Relaxed structures: K0.5Na0.5NbO3/La0.5Y0.5LuO3 on SrSnO3(001)

Each layer is strained to the substrate's lattice, and an alloy is one ordered cell. In a superlattice, the layers' middles were held while the interfaces relaxed.

Bulk La0.5Y0.5LuO3, strained in its (001) plane, started from a⁻a⁻c⁺ tilts (La0.5Y0.5LuO3), relaxed in r2SCAN:
{"group": "P2_1/m", "cell": {"a": 5.723, "b": 8.457, "c": 5.723, "beta": 90.0}, "sites": [["La", "2e", 0.4868, 0.25, 0.0489], ["Lu", "2a", 0, 0, 0], ["Lu", "2d", 0.5, 0, 0.5], ["O", "2e", 0.1151, 0.75, 0.07], ["O", "2e", 0.3554, 0.75, 0.5454], ["O", "4f", 0.1909, 0.0772, 0.31], ["O", "4f", 0.3044, 0.0682, 0.8035], ["Y", "2e", 0.023, 0.25, 0.5503]]}

Bulk La0.5Y0.5LuO3, strained in its (001) plane, started from a⁻a⁻c⁻ tilts (La0.5Y0.5LuO3), relaxed in r2SCAN:
{"group": "Pmma", "cell": {"a": 8.589, "b": 5.723, "c": 5.723}, "sites": [["La", "2e", 0.25, 0, 0.5241], ["Lu", "2a", 0, 0, 0], ["Lu", "2d", 0, 0.5, 0.5], ["O", "2e", 0.25, 0, 0.1253], ["O", "2f", 0.25, 0.5, 0.3475], ["O", "8l", 0.0838, 0.2556, 0.7546], ["Y", "2f", 0.25, 0.5, 0.9579]]}

A superlattice of the two layers (5 K, 7 La, 13 Lu, 6 Na, 11 Nb, 72 O and 6 Y atoms), relaxed in r2SCAN:
120
Lattice="5.723 0 0 0 5.723 0 0 0 49.1887" pbc="T T T"
O 4.837 3.878 0.175
O 0.199 0.042 1.906
K 2.913 5.67 2.043
O 2.573 2.837 2.088
Na 0.175 2.869 2.2
O 4.292 1.427 3.877
Nb 3.049 2.846 3.926
O 4.311 4.253 3.863
O 1.392 4.306 4.026
Nb 0.18 5.722 3.975
O 1.384 1.416 4.056
O 2.833 2.863 5.925
K 2.918 5.717 5.943
O 5.663 5.71 5.925
Na 0.207 2.871 6.003
Nb 0 0 7.892
O 1.418 1.443 7.889
O 4.305 1.443 7.894
Nb 2.861 2.861 7.892
O 1.418 4.28 7.889
O 4.305 4.28 7.895
O 0.003 0 9.865
K 2.861 0 9.865
Na 0.002 2.863 9.865
O 2.857 2.861 9.865
Nb 0 0 11.838
O 1.418 1.443 11.84
O 4.305 1.443 11.835
Nb 2.861 2.861 11.838
O 1.418 4.28 11.84
O 4.305 4.28 11.835
K 2.862 0 13.81
O 5.72 0 13.81
O 2.866 2.862 13.81
Na 5.721 2.86 13.81
O 1.403 1.423 15.714
O 1.415 4.251 15.729
Nb 0.008 0.186 15.787
O 4.317 1.426 15.83
Nb 2.842 3.028 15.791
O 4.277 4.249 15.847
Na 0.079 3.148 17.591
K 2.843 0.082 17.698
O 0.152 5.658 17.743
O 2.653 2.8 17.75
O 4.469 4.117 19.415
O 4.203 1.263 19.588
Nb 5.696 0.146 19.735
Nb 2.975 3.054 19.719
O 1.347 1.454 19.959
O 1.666 4.417 19.958
O 3.335 2.786 21.579
O 5.322 5.476 21.58
Na 0.049 3.027 21.652
La 2.801 0.31 21.789
O 1.251 1.654 23.082
O 1.999 4.781 23.471
Lu 0.091 5.69 23.827
Lu 2.802 2.868 23.85
O 4.071 1.164 24.252
O 4.648 3.962 24.467
La 2.984 5.463 25.845
O 0.681 0.406 25.914
Y 5.556 2.576 25.925
O 2.022 3.114 25.921
O 4.044 1.201 27.365
O 4.602 3.998 27.367
Lu 0.009 0.014 28.026
Lu 2.861 2.875 28.029
O 1.721 4.587 28.641
O 1.115 1.768 28.706
O 3.697 2.598 30.147
La 2.779 0.281 30.162
Y 0.141 3.158 30.153
O 5.059 5.331 30.151
O 1.093 1.774 31.621
O 1.742 4.598 31.697
Lu 0 0 32.274
Lu 2.861 2.861 32.274
O 3.981 1.125 32.85
O 4.63 3.949 32.926
O 0.659 0.401 34.388
Y 5.591 2.573 34.388
O 2.034 3.121 34.388
La 2.937 5.443 34.388
O 3.981 1.125 35.926
O 4.63 3.949 35.85
Lu 0 0 36.503
Lu 2.861 2.861 36.503
O 1.742 4.598 37.079
O 1.093 1.774 37.155
La 2.786 0.28 38.617
O 3.689 2.602 38.617
Y 0.132 3.15 38.617
O 5.064 5.322 38.617
O 1.1 1.771 40.067
O 1.733 4.597 40.149
Lu 0.004 0.007 40.735
Lu 2.852 2.865 40.736
O 4.018 1.169 41.35
O 4.605 3.981 41.396
O 0.68 0.417 42.847
Y 5.551 2.572 42.836
O 2.017 3.106 42.839
La 2.955 5.443 42.879
O 4.648 3.965 44.323
O 4.048 1.17 44.389
Lu 2.827 2.858 44.932
Lu 0.051 5.716 44.935
O 1.936 4.764 45.314
O 1.09 1.807 45.732
La 2.821 0.239 47.049
O 3.6 2.653 47.036
O 5.231 5.315 47.096
Y 0.036 3.055 47.252
O 1.617 4.469 48.594
O 1.163 1.481 48.657
O 4.102 0.938 49.164
Lu 2.942 2.847 49.169
Nb 5.69 5.646 49.171
